Relaxed structures from a DFT study of these cases:
- Al on Ga's site with added F near the interface of amorphous Al2O3 on amorphous InGaZnO4
- Al on Ga's site near the interface of amorphous Al2O3 on amorphous InGaZnO4

They can include metastable forms and reference structures, such as a clean host or a free molecule. Learned potentials proposed many of the starting structures, and made any amorphous part.

A periodic cell (Al53FGa19In20O158Zn20, charge -1), relaxed in r2SCAN:
271
Lattice="11 0 0 0 11 0 0 0 25.6374" pbc="T T T"
O 7.589 9.483 0.237
Ga 8.304 3.746 0.315
O 0.296 9.925 0.25
In 2.577 3.945 0.484
Zn 6.928 0.25 0.657
Zn 3.574 0.533 0.673
O 5.729 7.189 0.673
Ga 5.702 5.299 1.079
O 8.982 5.317 1.1
In 3.593 7.51 1.071
O 1.405 7.72 1.13
In 9.428 9.096 1.068
O 5.86 3.224 1.179
In 10.961 6.144 1.166
O 3.846 5.385 1.305
O 3.098 2.201 1.624
O 9.076 2.649 1.614
Zn 10.976 2.887 1.642
O 3.37 9.796 1.572
O 0.416 0.971 1.757
Zn 1.495 9.644 1.838
O 0.932 4.456 2.171
O 5.818 0.277 2.318
O 9.663 7.527 2.53
O 8.833 10.572 2.517
Ga 5.819 2.099 2.571
O 6.402 5.537 2.869
Zn 8.459 5.792 2.96
Ga 10.405 0.294 3.127
O 4.325 7.688 3.081
Ga 2.858 2.006 3.417
Zn 8.866 2.833 3.523
O 0.432 9.707 3.49
In 4.321 9.867 3.459
O 1.087 6.693 3.68
O 7.17 2.048 3.829
O 4.608 2.657 3.885
Zn 4.997 4.673 3.977
Ga 1.34 4.845 3.958
Ga 10.772 7.954 3.955
O 2.93 0.331 4.106
In 7.444 10.911 4.19
O 1.64 2.969 4.349
O 9.343 4.519 4.254
Zn 2.906 7.093 4.269
In 6.06 7.315 4.288
O 6.077 9.383 4.431
O 10.099 1.436 4.532
O 3.205 5.154 4.545
O 7.948 6.874 5
Zn 1.645 10.169 5.011
O 2.994 8.813 5.115
Ga 5.701 2.382 5.515
O 6.164 4.191 5.532
Zn 0.097 2.892 5.645
O 8.8 10.069 5.578
O 10.684 8.075 5.747
O 0.824 4.856 5.86
O 6.618 0.885 5.979
In 8.266 4.959 5.96
O 5.046 6.784 6.084
In 2.764 3.99 6.342
O 4.109 2.279 6.565
In 8.71 8.211 6.626
In 9.799 0.492 6.673
Zn 0.29 6.479 6.723
O 0.871 10.711 6.703
In 3.892 8.253 6.933
Zn 2.712 0.88 7.097
O 9.695 2.594 7.056
O 1.465 2.489 7.163
Zn 5.614 5.342 7.339
O 4.145 10.358 7.3
O 9.409 6.227 7.364
O 1.778 7.603 7.57
O 6.983 8.759 7.726
In 6.373 10.793 7.697
O 7.403 4.403 7.792
Ga 0.819 9.209 7.811
O 3.946 4.474 7.992
O 8.424 0.365 8.313
O 10.108 8.88 8.416
In 8.036 2.528 8.516
Ga 4.351 2.69 8.545
O 6.013 1.859 8.621
In 0.224 3.015 8.792
Zn 8.514 5.493 9.006
O 3.292 1.124 9.105
O 4.171 8.289 9.055
O 5.854 6.084 9.203
Ga 3.846 10.178 9.197
O 1.913 9.704 9.288
O 10.927 1.024 9.383
O 9.431 3.816 9.638
Zn 2.179 7.563 9.572
In 6.279 8.113 9.59
O 5.67 10.355 9.8
O 1.653 3.859 10.019
Ga 9.939 7.877 9.988
Zn 1.608 0.457 10.078
O 8.242 7.078 10.145
In 9.346 0.125 10.335
Ga 4.612 5.293 10.294
O 0.397 6.836 10.303
O 4.471 3.421 10.358
Zn 6.015 1.259 10.531
O 7.928 1.665 10.59
O 3.127 6.394 10.761
Ga 2.847 2.967 11.225
O 9.756 9.293 11.2
In 1.139 5.262 11.584
O 2.079 1.367 11.665
In 9.096 2.992 11.697
O 3.242 9.322 11.761
O 5.41 6.003 11.914
Zn 7.437 6.342 11.936
Ga 4.178 7.559 11.942
O 5.779 8.609 12.119
O 5.112 1.284 12.195
O 10.974 3.45 12.288
O 9.948 0.897 12.431
O 8.198 4.696 12.421
Zn 4.787 10.399 12.395
O 2.82 4.227 12.542
Ga 0.751 1.258 12.954
Ga 9.79 8.743 12.979
O 8.203 7.774 13.122
O 0.525 8.113 13.289
Ga 2.183 9.073 13.29
Zn 4.292 5.044 13.425
O 7.698 2.28 13.524
O 3.266 7.315 13.49
Ga 5.807 2.206 13.596
O 0.428 5.513 13.555
Al 6.711 8.554 13.691
O 1.386 10.717 13.799
O 5.877 3.999 13.919
Al 7.766 4.143 14.047
O 6.903 10.285 13.987
Al 0.024 3.886 14.107
In 8.675 0.608 14.281
O 0.895 2.365 14.363
O 9.66 9.814 14.45
F 4.525 10.582 14.366
Al 0.603 6.865 14.577
O 9.385 3.749 14.856
O 7.505 5.634 15.041
O 5.873 7.756 15.123
O 2.743 9.081 15.138
O 5.462 1.652 15.344
Al 3.519 7.489 15.328
O 4.173 5.76 15.357
Al 5.98 10.929 15.447
Al 1.788 10.487 15.542
O 10.207 7.207 15.567
O 1.922 6.645 15.664
O 3.091 3.385 15.8
Al 5.875 5.795 15.812
O 0.676 4.232 15.992
Al 9.889 8.964 15.982
Al 1.369 2.464 16.11
Al 2.43 4.99 16.09
Al 8.64 6.516 16.116
O 7.708 0.291 16.151
O 2.264 0.958 16.305
Al 4.636 2.827 16.416
O 8.285 8.313 16.397
O 0.407 9.74 16.432
O 10.642 1.893 16.671
Al 9.79 3.487 16.667
O 5.497 9.799 16.747
O 5.772 4.19 16.771
Al 6.588 8.354 16.865
O 8.076 2.777 17.246
O 8.932 5.122 17.203
O 6.705 6.516 17.31
O 3.911 7.68 17.253
Al 7.305 4.286 17.626
Al 7.896 1.097 17.699
Al 4.199 9.317 17.838
O 2.753 10.187 17.813
O 4.339 1.961 17.91
O 2.506 5.213 17.852
Al 2.665 1.063 18.148
O 1.621 2.612 18.092
Al 1.004 9.617 18.119
Al 2.73 6.877 18.335
O 10.341 3.55 18.533
O 1.382 7.954 18.547
Al 10.884 1.795 18.557
O 6.498 0.538 18.655
O 9.298 0.807 18.743
Al 1.16 4.298 18.683
O 6.763 8.575 18.681
O 10.239 9.116 18.671
O 0.872 0.239 18.862
O 0.146 5.771 18.937
Al 7.212 6.851 19.099
Al 9.476 5.067 19.205
O 7.458 4.765 19.316
O 8.95 6.853 19.302
Al 10.711 7.466 19.297
Al 5.146 1.537 19.458
O 4.577 9.356 19.646
Al 9.484 10.336 19.681
Al 6.399 10.013 19.779
O 3.381 0.933 19.895
O 3.469 6.757 19.944
O 5.968 6.433 20.316
O 1.897 4.268 20.376
O 0.445 1.954 20.454
O 6.001 2.833 20.454
O 7.996 10.178 20.533
Al 0.956 0.245 20.729
Al 4.857 7.795 20.741
Al 6.177 4.663 20.762
O 5.593 0.377 20.894
O 2.066 9.798 20.871
Al 3.763 10.506 20.932
O 9.762 4.749 20.953
O 0.111 7.503 21.032
Al 2.963 5.505 21.072
O 10.427 10.43 21.129
Al 1.308 3.013 21.485
O 6.204 8.783 21.506
O 4.402 4.612 21.642
Al 6.61 1.686 21.807
Al 0.065 5.801 21.816
Al 1.67 8.201 21.784
O 3.616 8.248 22.012
O 1.835 6.302 22.173
Al 7.601 9.624 22.151
O 8.275 2.359 22.252
O 7.198 4.88 22.297
Al 8.88 4.205 22.391
O 2.71 2.479 22.511
O 1.006 0.506 22.559
O 0.437 3.988 22.644
O 3.878 10.944 22.759
Al 4.163 3.394 22.908
Al 10.617 10.268 22.894
O 7.015 0.122 23.029
O 9.069 9.089 23.017
O 5.628 2.42 23.126
O 9.807 5.949 23.116
Al 2.487 0.874 23.313
O 0.779 8.885 23.293
O 5.041 6.456 23.635
Al 4.16 7.926 23.635
Al 6.593 5.768 23.713
Al 5.365 10.839 23.729
Al 9.293 7.474 23.776
Al 8.698 1.719 23.868
O 10.002 0.543 24.213
O 9.315 3.546 24.214
O 7.596 7.168 24.21
Al 0.098 3.95 24.335
O 5.372 9.139 24.268
O 4.074 3.495 24.681
O 2.843 8.057 24.767
O 2.162 0.55 24.976
Al 5.722 2.66 25.017
Al 1.059 8.406 25.019
O 6.702 4.608 25.098
O 5.203 0.824 25.214
O 7.506 1.959 25.184
O 1.005 5.16 25.215
O 10.28 7.676 25.244
Al 6.571 8.226 25.21
O 0.592 2.591 25.354
Al 0.455 0.757 25.513

A periodic cell (Al53FGa19In20O158Zn20, charge -1), relaxed in r2SCAN:
271
Lattice="11 0 0 0 11 0 0 0 25.6374" pbc="T T T"
O 7.608 9.486 0.236
Ga 8.317 3.74 0.314
O 0.31 9.929 0.265
In 2.594 3.949 0.488
Zn 6.918 0.24 0.657
Zn 3.602 0.527 0.691
O 5.753 7.181 0.673
Ga 5.719 5.292 1.09
O 9.002 5.317 1.077
In 3.617 7.514 1.073
O 1.424 7.718 1.126
In 9.441 9.101 1.089
O 5.883 3.221 1.182
In 10.974 6.15 1.154
O 3.863 5.388 1.308
O 3.101 2.203 1.618
O 9.084 2.655 1.62
O 3.377 9.778 1.571
Zn 10.984 2.892 1.651
O 0.421 0.977 1.768
Zn 1.507 9.631 1.857
O 0.938 4.469 2.162
O 5.752 0.284 2.261
O 9.666 7.517 2.538
Ga 5.826 2.086 2.571
O 8.845 10.553 2.562
O 6.425 5.538 2.879
Zn 8.473 5.774 2.938
Ga 10.419 0.301 3.144
O 4.358 7.692 3.084
Ga 2.867 2.01 3.412
Zn 8.854 2.826 3.532
O 0.435 9.703 3.498
In 4.357 9.88 3.45
O 1.098 6.715 3.677
O 7.176 1.998 3.826
O 4.617 2.665 3.874
Ga 1.354 4.865 3.94
Zn 5.021 4.674 4.002
Ga 10.763 7.952 3.973
O 2.938 0.329 4.091
O 1.647 2.984 4.332
O 9.319 4.522 4.254
Zn 2.921 7.109 4.256
In 6.085 7.317 4.303
In 7.508 10.908 4.282
O 6.124 9.386 4.403
O 10.091 1.443 4.538
O 3.217 5.173 4.532
Zn 1.663 10.156 5.004
O 7.954 6.905 5.065
O 3.031 8.82 5.111
Ga 5.68 2.367 5.519
O 6.181 4.162 5.541
Zn 0.057 2.911 5.605
O 8.827 10.111 5.713
O 0.807 4.871 5.826
O 10.676 8.086 5.764
O 6.553 0.852 5.99
In 8.26 4.971 5.975
O 5.082 6.784 6.114
In 2.739 3.999 6.308
O 4.058 2.28 6.517
Zn 0.287 6.482 6.718
In 8.706 8.226 6.704
O 0.908 10.698 6.705
In 9.853 0.523 6.821
In 3.914 8.258 6.934
Zn 2.682 0.883 7.045
O 9.633 2.653 7.037
O 1.411 2.513 7.123
O 4.139 10.363 7.307
Zn 5.602 5.374 7.416
O 9.428 6.225 7.386
O 1.786 7.596 7.555
O 7.385 4.468 7.819
Ga 0.82 9.187 7.811
In 6.33 10.806 7.752
O 6.983 8.775 7.865
O 3.915 4.48 7.962
O 8.341 0.419 8.341
O 10.112 8.891 8.445
In 7.981 2.582 8.522
Ga 4.293 2.707 8.487
O 5.962 1.911 8.572
In 0.183 3.072 8.74
O 3.217 1.179 9.031
Zn 8.534 5.512 9.034
O 4.148 8.29 9.045
O 10.832 1.017 9.175
Ga 3.789 10.186 9.192
O 5.852 6.054 9.321
O 1.89 9.726 9.302
Zn 2.221 7.538 9.541
O 9.429 3.823 9.661
In 6.244 8.099 9.716
Zn 1.514 0.536 9.925
O 5.533 10.473 9.873
O 1.61 3.878 10.005
Ga 9.932 7.911 10.051
O 8.291 7.01 10.232
In 9.263 0.195 10.31
O 0.432 6.909 10.316
O 4.467 3.377 10.367
Ga 4.653 5.253 10.42
Zn 5.895 1.434 10.524
O 7.827 1.764 10.594
O 3.113 6.315 10.739
Ga 2.807 2.964 11.167
O 9.495 9.343 11.173
O 2.077 1.341 11.553
In 1.195 5.32 11.575
In 9.092 2.987 11.708
O 5.864 8.432 11.825
O 3.314 9.265 11.789
Zn 7.497 6.364 12.028
O 5.272 5.913 12.119
Ga 4.008 7.445 12.064
Zn 5.031 10.246 12.125
O 9.987 0.928 12.229
O 5.122 1.155 12.246
O 0.009 3.39 12.303
O 8.096 4.623 12.491
O 2.758 4.127 12.578
Ga 0.718 1.353 12.785
Ga 9.549 8.982 12.996
Ga 2.019 9.178 13.116
O 8.077 7.849 13.241
O 0.288 8.342 13.166
O 2.527 7.211 13.322
Zn 4.322 4.734 13.483
O 0.283 5.531 13.454
Ga 5.949 1.888 13.669
O 7.821 2.119 13.71
O 1.336 10.815 13.726
Al 6.478 8.448 13.787
F 4.68 8.057 13.871
O 5.859 3.698 13.985
Al 10.989 3.912 14.087
Al 7.686 4.011 14.109
O 6.302 10.18 14.06
Al 0.7 6.973 14.28
O 0.588 2.215 14.403
O 9.465 10.03 14.516
In 9.333 1.132 14.857
O 9.371 3.694 14.891
O 2.793 9.192 14.963
O 7.478 5.464 15.151
O 4.164 5.84 15.218
Al 3.34 7.501 15.157
O 10.216 7.252 15.291
O 5.344 1.429 15.398
O 6.294 7.623 15.406
Al 1.764 10.508 15.452
O 1.812 6.66 15.64
O 3.07 3.396 15.719
Al 6.221 10.907 15.664
O 0.671 4.204 15.905
Al 5.841 5.885 15.894
Al 9.911 8.95 15.868
Al 2.388 5.017 16.032
Al 8.738 6.505 15.97
Al 1.355 2.474 16.07
O 7.84 0.364 16.251
O 2.214 0.962 16.258
Al 4.622 2.805 16.372
O 0.413 9.735 16.375
O 10.496 1.881 16.628
O 8.484 8.225 16.614
Al 9.754 3.579 16.724
O 5.689 4.206 16.774
O 5.607 9.727 16.821
Al 6.762 8.284 17.008
O 9.009 5.214 17.205
O 3.855 7.677 17.154
O 8.032 2.892 17.282
O 6.688 6.392 17.509
Al 7.261 4.468 17.609
Al 7.896 1.214 17.806
O 2.488 5.206 17.794
Al 4.208 9.279 17.793
O 2.773 10.185 17.756
O 4.293 1.972 17.893
O 1.565 2.606 18.013
Al 2.65 1.043 18.116
Al 1.004 9.615 18.085
Al 2.729 6.873 18.287
O 10.358 3.562 18.516
O 1.386 7.953 18.521
Al 10.89 1.809 18.616
O 6.485 0.569 18.658
Al 1.187 4.304 18.691
O 10.287 9.151 18.733
O 0.896 0.253 18.824
O 9.307 0.87 18.813
O 6.842 8.544 18.787
O 0.184 5.767 18.996
Al 7.269 6.819 19.224
Al 9.497 5.077 19.252
Al 10.736 7.484 19.331
O 7.52 4.76 19.363
O 9 6.852 19.425
Al 5.115 1.552 19.451
O 4.586 9.341 19.613
Al 9.489 10.358 19.71
Al 6.398 10.013 19.807
O 3.356 0.928 19.878
O 3.504 6.736 19.886
O 1.968 4.225 20.346
O 0.485 1.961 20.438
O 5.993 6.418 20.4
O 6.006 2.822 20.45
O 7.996 10.242 20.556
Al 0.992 0.24 20.721
Al 4.871 7.789 20.726
Al 6.2 4.641 20.79
O 5.566 0.378 20.883
O 2.084 9.787 20.858
Al 3.775 10.503 20.919
O 9.812 4.702 20.978
Al 3.001 5.497 21.04
O 0.14 7.514 21.062
O 10.447 10.461 21.14
Al 1.356 3.004 21.49
O 6.21 8.81 21.491
O 4.425 4.605 21.641
Al 6.614 1.672 21.809
Al 0.095 5.796 21.829
Al 1.694 8.199 21.793
O 3.635 8.223 22.001
O 1.871 6.285 22.141
O 8.287 2.34 22.249
Al 7.614 9.631 22.159
O 7.226 4.862 22.316
Al 8.896 4.181 22.4
O 1.04 0.52 22.545
O 2.753 2.465 22.509
O 0.506 3.989 22.651
O 3.886 10.919 22.754
Al 4.185 3.402 22.919
Al 10.644 10.281 22.899
O 7.008 0.118 23.024
O 9.088 9.092 23.008
O 5.65 2.431 23.124
O 9.838 5.95 23.121
Al 2.514 0.868 23.322
O 0.808 8.9 23.298
O 5.061 6.439 23.637
Al 4.178 7.906 23.631
Al 6.616 5.763 23.722
Al 5.368 10.82 23.729
Al 9.316 7.477 23.774
Al 8.721 1.715 23.87
O 10.028 0.543 24.209
O 9.343 3.536 24.199
O 7.617 7.17 24.203
Al 0.127 3.945 24.334
O 5.39 9.123 24.265
O 4.094 3.499 24.687
O 2.86 8.048 24.76
O 2.182 0.544 24.983
Al 5.74 2.657 25.017
Al 1.08 8.415 25.026
O 6.724 4.604 25.102
O 5.208 0.825 25.194
O 7.525 1.954 25.181
O 1.026 5.162 25.211
O 10.295 7.689 25.244
Al 6.594 8.221 25.214
O 0.607 2.59 25.361
Al 0.479 0.757 25.53

A periodic cell (Al53FGa19In20O158Zn20, charge -1), relaxed in r2SCAN:
271
Lattice="11 0 0 0 11 0 0 0 25.6374" pbc="T T T"
O 7.597 9.485 0.223
O 0.285 9.911 0.238
Ga 8.304 3.739 0.322
In 2.572 3.94 0.508
Zn 6.937 0.244 0.696
Zn 3.566 0.533 0.682
O 5.723 7.182 0.662
Ga 5.698 5.292 1.085
O 8.979 5.317 1.085
In 3.585 7.511 1.087
O 1.397 7.716 1.127
In 9.427 9.093 1.075
O 5.851 3.216 1.181
In 10.961 6.134 1.169
O 3.843 5.383 1.307
O 3.077 2.19 1.635
O 9.075 2.645 1.615
O 3.356 9.797 1.579
O 0.393 0.947 1.749
Zn 10.979 2.868 1.655
Zn 1.482 9.648 1.841
O 0.931 4.446 2.163
O 5.793 0.284 2.318
O 9.66 7.521 2.515
O 8.805 10.571 2.516
Ga 5.807 2.099 2.582
O 6.396 5.533 2.863
Zn 8.449 5.795 2.95
Ga 10.38 0.29 3.135
O 4.322 7.687 3.077
Ga 2.846 2.007 3.436
Zn 8.868 2.829 3.531
O 0.409 9.704 3.479
In 4.295 9.872 3.478
O 1.081 6.682 3.664
O 7.161 2.058 3.834
O 4.596 2.663 3.888
Ga 10.767 7.942 3.943
Zn 4.98 4.686 3.976
Ga 1.311 4.836 3.966
O 2.9 0.335 4.132
O 9.357 4.53 4.224
In 7.444 10.927 4.228
O 1.597 2.963 4.332
Zn 2.91 7.073 4.272
In 6.069 7.329 4.274
O 6.072 9.395 4.414
O 10.077 1.441 4.524
O 3.181 5.135 4.548
O 7.956 6.885 4.978
Zn 1.598 10.156 5.026
O 2.961 8.814 5.078
Ga 5.696 2.405 5.522
O 6.153 4.215 5.524
O 8.807 10.104 5.611
Zn 0.102 2.855 5.654
O 10.68 8.092 5.726
O 0.812 4.869 5.871
In 8.313 4.978 5.945
O 6.596 0.901 5.988
O 4.991 6.785 6.017
In 2.745 4.032 6.379
O 4.098 2.332 6.558
In 8.723 8.229 6.628
Zn 0.301 6.513 6.726
O 0.857 10.717 6.728
In 9.791 0.488 6.769
In 3.885 8.288 6.893
Zn 2.711 0.878 7.053
O 9.709 2.595 7.071
O 1.468 2.507 7.166
Zn 5.626 5.329 7.252
O 9.422 6.256 7.342
O 4.119 10.384 7.267
O 1.757 7.636 7.566
O 7.456 4.406 7.747
O 6.971 8.793 7.66
In 6.361 10.837 7.727
Ga 0.811 9.233 7.867
O 3.941 4.489 8.055
O 8.404 0.405 8.391
Ga 4.319 2.653 8.535
O 10.097 8.909 8.452
O 6.023 1.934 8.614
In 8.042 2.563 8.551
In 0.216 3.06 8.787
O 3.244 1.124 9.039
Zn 8.512 5.535 8.987
O 4.155 8.302 8.973
O 5.859 6.058 9.062
Ga 3.843 10.182 9.202
O 1.909 9.723 9.341
O 10.899 1.071 9.395
In 6.284 8.068 9.477
O 9.432 3.862 9.645
Zn 2.194 7.611 9.569
O 5.626 10.482 9.744
Zn 1.601 0.515 10.03
O 1.606 3.956 10.016
Ga 4.54 5.234 10.068
Ga 9.931 7.962 10.08
O 8.297 7.072 10.155
O 4.423 3.326 10.354
O 0.419 6.967 10.387
In 9.344 0.229 10.459
Zn 5.961 1.338 10.537
O 7.921 1.764 10.675
O 3.098 6.38 10.697
Ga 2.775 3.067 11.203
O 9.778 9.392 11.296
O 5.975 8.339 11.5
O 2.115 1.422 11.616
In 1.17 5.407 11.629
In 9.105 3.136 11.711
O 5.303 5.713 11.714
O 3.52 9.335 11.771
Zn 7.397 6.489 11.944
Ga 4.333 7.41 11.868
O 5.376 1.003 12.315
O 10.947 3.687 12.309
Zn 5.341 10.057 12.316
O 10.08 0.99 12.505
O 8.103 4.76 12.501
O 2.75 4.225 12.61
Ga 0.886 1.233 12.939
Ga 9.885 8.987 13.129
Ga 2.427 9.1 13.248
Zn 4.412 4.888 13.309
O 8.45 7.862 13.353
F 6.176 6.938 13.499
O 3.396 7.368 13.466
O 0.632 8.316 13.45
Ga 6.003 1.998 13.672
O 0.51 5.666 13.669
O 7.867 2.245 13.767
O 1.595 10.754 13.795
O 5.877 3.797 14.013
Al 0.06 4.019 14.102
Al 7.73 4.138 14.106
O 6.37 9.887 14.18
Al 6.999 8.23 14.333
O 0.768 2.369 14.354
Al 0.662 7.033 14.685
O 9.618 10.024 14.657
In 9.361 1.115 14.768
O 9.428 3.88 14.906
O 3.165 9.248 15.097
O 7.458 5.567 15.213
O 4.147 5.677 15.329
Al 3.708 7.515 15.315
O 5.384 1.401 15.361
Al 1.962 10.458 15.521
O 5.688 7.618 15.603
O 2.024 6.783 15.723
O 10.259 7.295 15.748
Al 6.221 10.853 15.665
O 3.09 3.362 15.794
O 0.721 4.251 16.01
Al 2.509 5.044 16.046
Al 5.794 5.753 15.952
Al 1.415 2.502 16.06
Al 8.721 6.469 16.09
O 7.851 0.33 16.225
O 8.082 8.251 16.166
Al 9.873 9.045 16.16
O 2.251 0.974 16.285
O 0.561 9.68 16.343
Al 4.643 2.751 16.368
O 10.525 1.887 16.541
Al 9.804 3.58 16.703
O 5.731 4.122 16.834
O 5.582 9.796 16.93
Al 6.512 8.212 17.093
O 8.073 2.863 17.274
O 8.992 5.175 17.281
O 3.92 7.685 17.379
O 6.708 6.358 17.536
Al 7.28 4.395 17.671
Al 7.903 1.188 17.77
O 2.531 5.209 17.836
O 2.772 10.217 17.788
O 4.333 1.933 17.898
Al 4.193 9.324 17.888
O 1.571 2.572 18.048
Al 1.051 9.619 18.04
Al 2.685 1.072 18.12
Al 2.705 6.873 18.361
O 10.119 9.106 18.4
O 10.369 3.528 18.516
Al 10.897 1.787 18.616
O 1.359 7.987 18.577
O 6.524 0.573 18.69
Al 1.194 4.295 18.652
O 0.835 0.191 18.835
O 9.318 0.839 18.765
O 6.852 8.513 18.808
O 0.174 5.759 18.92
Al 9.506 5.051 19.235
Al 7.258 6.777 19.259
Al 10.721 7.454 19.268
O 7.513 4.745 19.408
O 8.995 6.846 19.392
Al 5.139 1.541 19.464
Al 9.488 10.307 19.617
O 4.597 9.352 19.669
Al 6.41 10.005 19.824
O 3.363 0.93 19.886
O 3.454 6.743 19.97
O 0.464 1.915 20.44
O 1.912 4.23 20.354
O 5.961 6.399 20.414
O 5.993 2.819 20.468
O 8.025 10.208 20.54
Al 0.982 0.196 20.704
Al 6.171 4.626 20.823
Al 4.855 7.78 20.773
O 5.579 0.373 20.898
O 2.108 9.778 20.858
Al 3.783 10.516 20.944
O 9.809 4.706 20.961
O 0.14 7.499 21
O 10.475 10.318 21.047
Al 2.963 5.473 21.082
Al 1.309 2.992 21.482
O 6.222 8.794 21.499
O 4.389 4.575 21.663
Al 6.609 1.672 21.825
Al 0.074 5.798 21.822
Al 1.694 8.183 21.78
O 3.623 8.229 22.035
O 1.833 6.277 22.173
Al 7.615 9.63 22.157
O 8.278 2.342 22.251
O 7.212 4.856 22.327
Al 8.896 4.192 22.402
O 0.997 0.469 22.523
O 2.702 2.444 22.507
O 0.457 3.967 22.65
O 3.879 10.933 22.765
Al 4.147 3.363 22.932
Al 10.622 10.232 22.857
O 7.006 0.113 23.027
O 9.082 9.077 22.997
O 5.625 2.408 23.135
O 9.802 5.95 23.093
Al 2.468 0.842 23.31
O 0.788 8.863 23.278
O 5.044 6.435 23.624
Al 6.597 5.757 23.732
Al 4.163 7.903 23.657
Al 5.362 10.826 23.748
Al 9.293 7.465 23.778
Al 8.706 1.713 23.874
O 10.005 0.525 24.179
O 9.323 3.539 24.206
O 7.596 7.167 24.206
Al 0.11 3.924 24.342
O 5.374 9.124 24.269
O 4.062 3.471 24.695
O 2.84 8.044 24.773
O 2.15 0.526 24.97
Al 5.72 2.644 25.032
Al 1.055 8.394 25.019
O 6.702 4.6 25.108
O 5.201 0.813 25.223
O 7.51 1.95 25.184
O 1.005 5.146 25.212
O 10.28 7.666 25.235
Al 6.576 8.224 25.218
O 0.584 2.566 25.354
Al 0.445 0.737 25.513
